Relaxed structures from a DFT study of a free-standing (110) film of 3 cation layers cut from rutile (P42/mnm) TiO2; bare

They can include metastable forms, forms that only their symmetry keeps from distorting, and reference structures, such as a clean host or a free molecule. Many lattices were held, and may come from another functional. Learned potentials proposed many of the starting structures, and made any amorphous part.

A film (12 O and 6 Ti atoms), relaxed in r2SCAN+rVV10:
18
Lattice="2.9507 0 0 0 6.4826 0 0 0 22.9" pbc="T T F"
O 2.934 3.237 7
O 1.462 1.194 8.037
Ti 1.445 3.228 8.075
O 1.462 5.266 8.061
Ti 2.939 6.473 8.338
O 0 3.228 9.529
O 2.942 0.02 10.17
Ti 1.466 0.127 11.45
Ti 2.942 3.356 11.449
O 1.469 4.584 11.449
O 1.47 1.94 11.45
O 2.942 0.02 12.73
O 2.95 3.23 13.371
Ti 2.939 6.476 14.562
Ti 1.444 3.232 14.825
O 1.462 5.269 14.84
O 1.462 1.197 14.862
O 2.934 3.24 15.9
